Relaxed structures: amorphous Ge11Sb10Te65Se14

A learned potential made each cell by melting and quenching, and DFT then relaxed it at 0 K.

A cell of the glass, with its volume free (11 Ge, 10 Sb, 14 Se and 65 Te atoms), relaxed in r2SCAN+rVV10:
100
Lattice="15.1237 0 0 0 15.1237 0 0 0 15.1237" pbc="T T T"
Ge 4.512 4.071 0.332
Te 10.211 6.138 0.421
Te 7.364 0.319 0.456
Te 7.166 4.278 0.589
Te 13.348 0.811 0.796
Te 11.392 2.708 1.299
Te 3.334 8.53 1.254
Te 7.34 8.733 1.296
Sb 1.813 13.287 1.629
Se 3.065 4.459 2.204
Sb 5.184 10.556 2.168
Te 1.761 0.962 2.288
Ge 9.425 12.925 2.316
Te 0.001 5.622 2.391
Te 10.82 10.71 2.727
Te 14.329 12.898 2.708
Te 12.63 6.758 3.005
Te 14.451 10.11 3.033
Se 10.848 14.744 2.975
Sb 3.648 6.733 3.395
Te 7.074 13.177 3.382
Te 6.38 5.725 3.679
Ge 7.368 8.131 3.883
Te 14.63 1.146 4.031
Te 7.522 1.899 4.064
Te 3.187 12.656 4.145
Te 3.863 0.24 4.389
Te 1.626 9.766 4.53
Sb 9.356 4.045 4.716
Ge 9.638 0.511 4.806
Te 5.409 9.596 4.829
Te 0.54 3.541 4.999
Te 9.429 7.885 5.439
Te 10.111 10.596 5.415
Te 13.295 7.75 5.489
Se 11.031 2.28 5.686
Ge 7.135 12.509 6.024
Se 4.222 2.909 6.166
Te 1.248 11.555 6.626
Se 13.117 13.943 6.592
Te 1.709 6.125 6.694
Te 9.405 13.861 6.673
Te 12.357 5.514 6.857
Te 5.244 14.366 6.867
Sb 4.44 5.408 6.978
Sb 6.518 1.946 7.053
Te 7.901 4.828 7.093
Se 1.455 0.258 7.473
Sb 1.23 2.909 7.688
Te 7.315 10 8.131
Te 14.382 10.225 8.13
Ge 14.338 0.09 8.216
Se 3.534 9.286 8.4
Ge 12.943 12.419 8.426
Te 13.615 2.565 8.482
Te 9.72 1.325 8.672
Te 5.667 7.924 9.038
Te 12.537 7.069 9.232
Te 10.574 11.53 9.152
Te 9.48 4.181 9.344
Te 1.696 7.281 9.594
Te 9.846 7.329 9.698
Te 4.089 4.799 9.78
Te 6.36 11.908 9.87
Te 5.764 2.577 10.031
Sb 3.748 0.431 10.078
Se 13.889 13.805 10.123
Te 2.172 12.379 10.388
Te 8.432 0.055 10.767
Ge 3.969 10.255 10.766
Se 1.905 1.992 11.113
Te 15.015 5.578 11.25
Te 10.272 13.175 11.369
Te 12.85 1.627 11.7
Sb 0.133 10.359 11.673
Se 2.067 8.656 11.947
Te 11.295 3.943 12.077
Te 7.167 6.509 12.099
Te 7.741 10.777 12.187
Se 4.917 14.547 12.217
Te 13.313 7.986 12.26
Te 9.865 6.911 12.672
Ge 3.009 13.212 12.722
Te 11.802 10.5 12.81
Te 5.998 8.829 13.135
Te 3.805 5.443 13.327
Ge 1.97 1.585 13.447
Ge 1.207 5.225 13.544
Te 12.038 14.977 13.636
Se 1.128 14.464 13.702
Te 7.886 2.427 13.822
Se 3.617 11.385 14.032
Se 0.399 3.128 14.409
Te 0.669 11.029 14.432
Sb 12.395 4.625 14.669
Te 9.658 9.97 14.693
Te 4.14 1.526 14.903
Te 8.657 12.967 14.944
Te 0.186 7.055 15.117
Te 13.036 11.686 15.059

A cell of the glass, with its volume free (11 Ge, 10 Sb, 14 Se and 65 Te atoms), relaxed in r2SCAN+rVV10:
100
Lattice="15.2849 0 0 0 15.2849 0 0 0 15.2849" pbc="T T T"
Ge 1.207 14.425 0.064
Te 9.976 3.105 0.168
Te 3.81 11.554 0.358
Te 14.62 12.564 0.398
Ge 7.638 14.609 0.484
Se 3.181 6.023 0.597
Te 12.444 8.938 0.71
Te 0.37 1.514 0.773
Te 8.098 10.735 0.816
Sb 10.711 0.674 1.354
Sb 6.462 8.478 1.468
Te 3.339 14.076 1.508
Te 14.019 4.679 1.703
Se 8.068 1.249 1.821
Te 14.872 8.625 1.957
Te 6.991 12.814 2.289
Te 4.997 2.005 2.669
Te 0.085 11.28 2.779
Ge 3.386 5.477 2.916
Se 10.9 11.748 3.004
Te 13.051 2.53 3.227
Sb 11.05 9.099 3.269
Te 4.42 9.601 3.316
Te 2.508 3.091 3.569
Se 5.639 5.824 3.584
Te 0.672 14.461 3.809
Se 11.445 6.349 3.978
Te 1.93 7.173 4.22
Te 8.457 8.095 4.213
Te 0.058 5.08 4.335
Ge 6.07 3.618 4.426
Te 9.82 14.858 4.604
Te 8.608 3.995 4.681
Te 6.546 9.891 5.083
Te 13.662 0.105 5.195
Se 12.772 9.475 5.175
Ge 10.879 12.569 5.202
Te 4.126 12.984 5.6
Ge 1.538 13.086 5.863
Te 6.945 15.221 5.903
Te 12.096 3.398 5.965
Ge 12.264 7.264 5.958
Te 0.768 10.626 6.337
Te 4.208 0.531 6.523
Sb 9.627 2.027 6.471
Te 13.136 12.975 6.489
Te 4.496 3.52 6.618
Se 9.541 11.198 6.617
Te 14.428 6.441 7.216
Te 0.534 1.752 7.497
Te 3.119 9.594 7.622
Te 6.537 6.74 7.828
Te 10.39 7.633 7.791
Sb 11.598 10.211 8.021
Te 1.042 14.38 8.114
Ge 7.392 14.168 8.335
Te 6.74 11.595 8.421
Sb 3.992 12.186 8.418
Te 10.636 4.007 8.536
Te 6.455 4.082 8.547
Te 10.042 14.447 8.58
Te 2.28 2.694 9.44
Te 14.046 8.18 9.355
Te 5.111 7.997 9.795
Te 5.557 0.045 9.907
Te 14.558 11.988 9.943
Te 13.4 14.606 10.048
Te 11.883 2.375 10.353
Te 11.926 6.918 10.589
Te 10.664 10.89 10.632
Te 14.017 4.153 11.074
Ge 9.871 14.487 11.167
Te 8.272 5.028 11.416
Te 3.95 10.842 11.436
Te 7.556 8.865 11.498
Te 0.606 2.224 11.606
Se 8.256 12.878 11.907
Se 8.82 1.189 11.982
Te 13.255 10.678 11.954
Te 3.881 4.772 12.123
Te 1.839 8.182 12.126
Ge 7.005 14.908 12.096
Sb 6.276 3.195 12.205
Se 12.032 14.317 12.162
Te 1.769 14.263 12.807
Te 0.254 6.145 13.207
Sb 6.705 6.631 13.182
Te 12.935 7.208 13.269
Te 9.969 9.111 13.253
Ge 2.494 11.843 13.347
Sb 6.13 10.706 13.416
Te 0.53 10.128 13.713
Se 5.819 14.94 14.158
Te 12.529 3.785 14.438
Te 13.385 1.065 14.49
Se 4.819 8.768 14.565
Se 6.423 3.869 14.743
Sb 3.799 3.743 14.801
Se 9.794 14.104 14.934
Te 8.85 7.183 15.049

A cell of the glass, with its volume free (11 Ge, 10 Sb, 14 Se and 65 Te atoms), relaxed in r2SCAN+rVV10:
100
Lattice="15.1297 0 0 0 15.1297 0 0 0 15.1297" pbc="T T T"
Te 5.696 10.773 0.038
Te 13.649 2.93 0.392
Sb 3.245 13.736 0.362
Te 3.884 7.009 0.609
Te 0.587 14.836 0.684
Sb 14.347 6.479 1.097
Ge 9.29 13.208 1.207
Te 9.206 5.746 1.424
Se 4.071 0.794 1.525
Ge 7.649 1.421 1.574
Te 9.476 10.574 1.588
Te 13.981 11.281 1.605
Te 6.874 14.07 1.709
Te 6.582 5.05 2.133
Te 5.545 8.935 2.113
Te 10.034 2.092 2.437
Se 12.339 7.552 2.42
Se 3.181 12.308 2.548
Se 11.096 13.898 2.618
Ge 11.663 11.58 2.713
Ge 1.694 0.903 2.787
Te 1.293 7.382 2.982
Te 13.488 3.165 3.171
Te 2.827 3.28 3.428
Te 6.714 2.78 3.651
Te 14.135 0.513 3.776
Ge 2.482 14.028 4.033
Sb 13.708 9.064 4.053
Te 6.301 11.21 4.34
Se 8.467 12.533 4.733
Se 11.677 10.545 4.836
Te 1.699 5.37 4.85
Te 9.055 7.344 4.919
Te 3.36 9.825 5.438
Te 4.69 14.522 5.399
Te 0.794 12.83 5.622
Ge 7.26 9.128 5.658
Te 5.064 7.647 5.855
Te 10.834 4.146 6.343
Te 7.648 5.444 6.336
Te 13.391 7.449 6.386
Te 13.545 3.424 6.557
Te 13.595 0.694 6.656
Se 7.932 1.137 6.727
Sb 4.204 2.006 6.715
Se 1.77 1.362 7.054
Ge 0.847 7.86 7.079
Ge 8.587 12.228 7.07
Te 10.872 13.466 7.188
Se 8.479 9.909 7.587
Sb 2.56 13.976 7.607
Sb 10.148 0.916 8.148
Te 3.422 10.681 8.071
Se 6.631 12.839 8.304
Te 11.333 5.851 8.525
Ge 6.962 0.035 8.582
Te 0.641 10.139 8.593
Te 3.016 5.079 8.76
Te 0.321 5.854 8.831
Te 12.684 9.823 8.81
Se 4.752 0.804 9.032
Ge 7.513 6.041 9.02
Se 6.031 4.057 9.06
Te 5.696 7.977 9.461
Te 0.139 13.535 9.539
Te 13.446 0.575 9.884
Se 8.638 0.334 10.245
Te 9.559 4.706 10.354
Te 0.45 2.565 10.536
Te 9.544 11.647 10.556
Te 12.291 11.966 10.671
Te 12.591 7.981 10.939
Te 9.488 8.925 11.003
Te 3.841 13.082 11.45
Te 6.632 3.506 11.495
Te 11.304 2.471 11.558
Te 0.111 7.015 11.619
Te 2.416 4.626 11.678
Te 6.448 9.152 11.89
Ge 1.362 13.929 11.867
Te 3.557 8.961 12.044
Te 13.4 4.242 12.118
Te 4.147 2.142 12.233
Te 0.933 1.183 13.043
Te 5.481 14.746 12.956
Te 0.673 11.814 13.293
Te 5.282 5.779 13.51
Te 11.882 6.18 13.767
Te 9.602 13.855 13.848
Te 12.336 14.029 13.751
Te 9.771 9.561 13.86
Sb 13.061 11.259 13.92
Sb 9.571 4.529 13.98
Te 7.81 7.423 14.117
Te 15.104 8.453 14.3
Se 7.21 2.232 14.534
Te 1.65 4.309 14.614
Sb 2.998 9.597 14.689
Te 11.025 2.061 14.979
Sb 4.464 3.343 14.96

A cell of the glass, with its volume free (11 Ge, 10 Sb, 14 Se and 65 Te atoms), relaxed in r2SCAN+rVV10:
100
Lattice="15.2278 0 0 0 15.2278 0 0 0 15.2278" pbc="T T T"
Se 4.256 10.863 0.192
Se 6.115 13.991 0.217
Te 2.395 5.096 0.575
Ge 7.551 0.633 0.706
Te 3.144 8.581 0.74
Sb 10.582 5.135 0.814
Te 13.391 5.482 0.827
Sb 0.807 0.549 1.193
Te 13.305 2.698 1.221
Te 9.931 15.073 1.35
Te 4.368 2.33 1.51
Te 9.541 7.732 1.456
Te 12.068 9.038 1.589
Te 13.55 14.46 1.792
Sb 10.726 11.58 1.952
Te 7.995 10.743 2.201
Te 2.509 13.737 2.152
Te 5.725 6.358 2.464
Te 6.371 1.068 2.978
Te 14.831 9.682 2.968
Sb 3.558 4.553 3.118
Te 7.599 4.443 3.315
Te 2.35 9.067 3.344
Te 0.88 2.18 3.524
Ge 11.072 5.92 3.771
Se 0.183 5.715 4.12
Te 5.19 12.186 4.211
Te 10.12 1.868 4.408
Te 12.375 3.487 4.526
Te 8.049 9.23 4.589
Te 13.425 14.95 4.57
Ge 14.342 7.798 4.697
Te 11.09 11.567 4.725
Te 2.864 0.87 4.935
Se 9.034 5.605 5.097
Te 0.137 13.067 5.124
Te 9.089 13.377 5.285
Te 11.987 7.516 5.672
Ge 7.283 11.458 5.655
Se 3.866 6.709 5.89
Ge 1.512 6.211 6.085
Te 3.345 11.315 6.067
Te 5.637 14.865 6.41
Se 5.645 3.424 6.596
Se 0.501 8.33 6.579
Sb 9.492 2.896 7.05
Sb 13.967 11.273 7.049
Te 1.545 14.846 7.121
Te 7.283 7.42 7.183
Te 14.369 1.15 7.45
Te 12.281 3.457 7.395
Te 1.658 4.09 7.584
Ge 4.117 5.002 7.563
Ge 4.666 12.83 7.783
Te 12.417 13.323 8.175
Te 6.818 11.387 8.265
Se 10.424 11.688 8.348
Sb 5.678 1.609 8.503
Te 9.512 0.474 8.559
Se 0.879 11.522 8.552
Te 9.519 6.647 8.658
Te 5.604 8.581 9.046
Se 13.073 9.026 8.983
Te 2.96 1.491 9.201
Te 4.842 5.908 9.935
Te 0.96 7.484 9.988
Ge 11.296 10.211 9.99
Te 3.499 13.477 10.006
Te 14.358 2.692 10.526
Te 10.121 2.335 10.558
Te 7.719 3.761 10.632
Te 9.468 8.512 10.787
Sb 13.516 7.101 10.906
Te 3.82 10.826 10.935
Te 0.004 11.851 10.939
Te 6.738 15.179 11.543
Te 1.982 5.479 11.648
Te 0.644 0.756 11.673
Te 11.974 11.696 12.055
Te 6.275 11.387 12.179
Ge 6.528 2.322 12.533
Sb 0.853 9.606 12.483
Te 14.747 4.545 12.641
Se 4.329 3.102 12.836
Te 7.994 5.994 12.923
Se 13.782 8.44 13.099
Te 10.727 5.501 13.187
Ge 5.419 13.68 13.175
Te 4.862 7.408 13.274
Se 3.048 13.955 13.309
Te 13.844 14.895 13.334
Te 10.19 10.052 13.453
Te 12.366 1.897 13.843
Te 10.342 14.243 13.97
Te 8.498 12.116 14.326
Se 7.831 2.573 14.563
Te 7.328 8.188 14.638
Te 0.126 11.483 14.609
Sb 5.088 4.872 14.76
Ge 2.479 12.43 15.133

A cell of the glass, with its volume free (11 Ge, 10 Sb, 14 Se and 65 Te atoms), relaxed in r2SCAN+rVV10:
100
Lattice="15.134 0 0 0 15.134 0 0 0 15.134" pbc="T T T"
Ge 7.079 13.6 0.104
Te 11.335 13.868 0.214
Te 0.457 11.5 0.621
Te 2.494 8.405 0.779
Ge 3.929 0.275 0.873
Sb 2.511 5.595 0.927
Te 11.89 2.62 1.143
Te 12.849 8.061 1.91
Se 1.856 14.873 1.912
Te 10.706 9.87 2.012
Se 5.603 1.489 2.094
Te 9.805 5.859 2.12
Te 1.043 2.247 2.202
Se 7.989 13.396 2.282
Te 15.128 5.45 2.383
Te 5.633 10.453 2.356
Sb 7.72 8.26 2.596
Te 5.61 6.256 2.668
Te 13.428 12.751 2.732
Te 13.615 1.551 3.095
Te 8.194 3.935 3.181
Sb 3.687 8.544 3.335
Te 9.909 1.65 3.429
Ge 6.58 14.941 3.453
Se 4.583 13.785 4.027
Te 2.025 11.089 4.051
Te 11.16 13.716 4.127
Te 11.231 10.178 4.724
Ge 5.582 11.704 4.683
Te 12.433 4.464 4.75
Te 1.409 6.507 4.799
Te 4.176 3.261 5.182
Te 11.06 7.382 5.346
Te 7.985 0.889 5.357
Te 0.117 8.917 5.445
Se 7.773 12.022 5.491
Te 14.764 12.649 5.543
Te 7.303 7.832 5.611
Sb 3.34 0.767 6.29
Te 15.059 2.169 6.281
Te 3.778 10.817 6.314
Te 12.246 13.697 6.692
Te 10.048 4.673 6.759
Sb 14.275 4.944 6.848
Ge 7.874 10.027 6.806
Te 5.638 4.511 7.123
Te 13.141 7.949 7.24
Sb 12.15 1.557 7.52
Te 5.593 14.924 7.665
Te 4.046 6.726 7.848
Te 10.122 10.664 8.024
Te 1.083 12.994 7.999
Te 1.826 1.918 8.482
Te 8.335 6.183 8.638
Te 5.962 10.421 8.583
Se 9.713 1.146 8.679
Te 12.226 4.338 8.902
Te 0.651 8.42 8.963
Te 1.554 4.7 9.321
Ge 0.573 11.001 9.564
Te 7.626 12.459 9.726
Te 13.353 0.333 9.774
Sb 3.88 14.413 9.886
Sb 5.659 7.386 10.116
Se 13.416 11.411 10.176
Te 6.841 2.196 10.47
Te 11.391 7.792 10.534
Ge 10.908 0.507 10.581
Te 9.45 9.812 10.575
Te 4.103 1.952 10.766
Te 14.474 4.158 10.806
Te 2.74 11.159 11.159
Te 8.931 5.577 11.319
Ge 13.076 9.469 11.532
Se 10.085 13.616 11.523
Te 5.85 13.295 11.636
Se 4.782 5.464 11.701
Te 0.142 8.105 11.755
Te 3.669 8.631 11.88
Ge 6.815 4.248 12.065
Se 10.624 1.917 12.509
Te 1.898 14.007 12.672
Te 1.269 1.569 13.041
Te 6.212 10.248 13.345
Sb 14.576 12.722 13.365
Te 1.354 5.236 13.538
Te 12.46 5.874 13.537
Ge 9.866 15.01 13.5
Se 12.34 10.183 13.694
Se 8.203 11.823 14.131
Se 7.695 0.514 14.209
Te 13.621 0.002 14.4
Te 3.637 2.267 14.373
Te 9.975 5 14.45
Te 7.495 8.047 14.582
Te 6.849 4.007 14.697
Te 14.149 4.069 14.898
Sb 14.407 9.053 14.887
Ge 5.392 6.293 14.989
Se 4.71 13.322 15.109

A cell of the glass, with its volume free (11 Ge, 10 Sb, 14 Se and 65 Te atoms), relaxed in r2SCAN+rVV10:
100
Lattice="15.1117 0 0 0 15.1117 0 0 0 15.1117" pbc="T T T"
Ge 10.007 10.826 0.048
Te 11.114 14.436 0.079
Te 4.687 6.194 0.171
Sb 1.127 7.947 0.335
Te 4.415 9.632 0.39
Se 14.824 3.136 0.604
Se 13.867 6.825 0.647
Te 8.783 13.025 0.668
Se 8.655 9.001 0.856
Ge 1.984 3.398 1.425
Te 12.236 10.426 1.411
Te 11.011 5.796 1.493
Te 8.277 5.207 1.638
Te 6.398 11.063 1.82
Te 5.161 13.49 2.344
Te 0.467 14.793 2.491
Te 11.476 2.412 2.641
Te 1.625 5.712 2.649
Sb 8.428 2.343 2.685
Sb 10.341 8.361 2.817
Te 2.722 1.306 2.906
Te 0.349 9.166 2.923
Te 11.864 14.807 2.894
Se 5.55 2.676 3.107
Te 4.26 6.381 3.147
Te 2.619 10.53 3.556
Te 7.881 6.841 3.94
Te 7.861 14.315 4.024
Te 14.262 4.728 4.666
Te 12.808 7.209 4.807
Sb 10.479 5.358 5.119
Te 9.21 10.79 5.091
Te 3.558 13.887 5.078
Se 8.545 2.997 5.199
Ge 6.129 3.098 5.315
Te 11.978 10.769 5.308
Sb 3.877 8.895 5.558
Te 14.906 14.915 5.673
Te 12.261 3.023 5.822
Ge 5.952 14.609 5.817
Te 1.843 2.972 5.864
Te 0.019 12.197 6.039
Te 9.937 14.754 5.984
Se 1.933 7.277 6.211
Te 5.359 5.301 6.456
Te 7.872 8.924 6.617
Ge 2.174 0.453 6.727
Se 5.656 1.495 7.039
Se 6.515 12.923 7.424
Sb 12.532 12.425 7.524
Ge 0.489 8.967 7.719
Te 3.251 10.706 7.724
Te 10.112 5.836 7.909
Te 13.774 6.748 7.949
Ge 8.614 13.92 8.065
Te 0.994 4.049 8.315
Te 11.839 3.403 8.594
Sb 3.011 6.068 8.571
Te 11.65 8.408 8.657
Te 13.357 0.774 8.809
Te 7.04 4.676 8.769
Sb 7.449 10.432 9.103
Se 2.314 0.384 9.201
Te 4.861 8.948 9.189
Te 10.005 12.035 9.188
Te 13.441 10.585 9.503
Te 8.311 0.82 9.729
Sb 0.558 13.518 9.653
Te 5.301 2.859 10.055
Te 1.533 8.061 10.152
Te 8.27 8.09 10.445
Sb 4.652 13.677 10.396
Te 14.533 6.299 10.672
Te 2.527 11.978 11.218
Ge 13.752 1.07 11.337
Te 3.324 4.496 11.25
Te 9.051 4.542 11.276
Se 0.579 2.381 11.914
Se 14.519 14.005 11.939
Te 6.73 12.432 12.014
Ge 8.352 14.565 11.959
Te 3.795 0.617 12.141
Te 5.225 6.265 12.284
Se 10.597 13.929 12.383
Te 10.814 10.865 12.649
Te 11.699 1.858 12.738
Te 4.833 9.686 12.707
Te 12.465 4.511 12.826
Te 7.113 3.841 13.001
Te 11.154 8.129 12.98
Te 7.445 8.628 13.031
Se 1.232 5.874 13.228
Ge 14.925 4.018 13.475
Se 15.044 9.676 13.746
Te 7.698 1.126 13.882
Ge 13.062 8.744 14.608
Te 4.656 14.543 14.572
Te 0.599 0.197 14.811
Te 4.056 3.492 14.94
Te 2.266 13.104 14.857
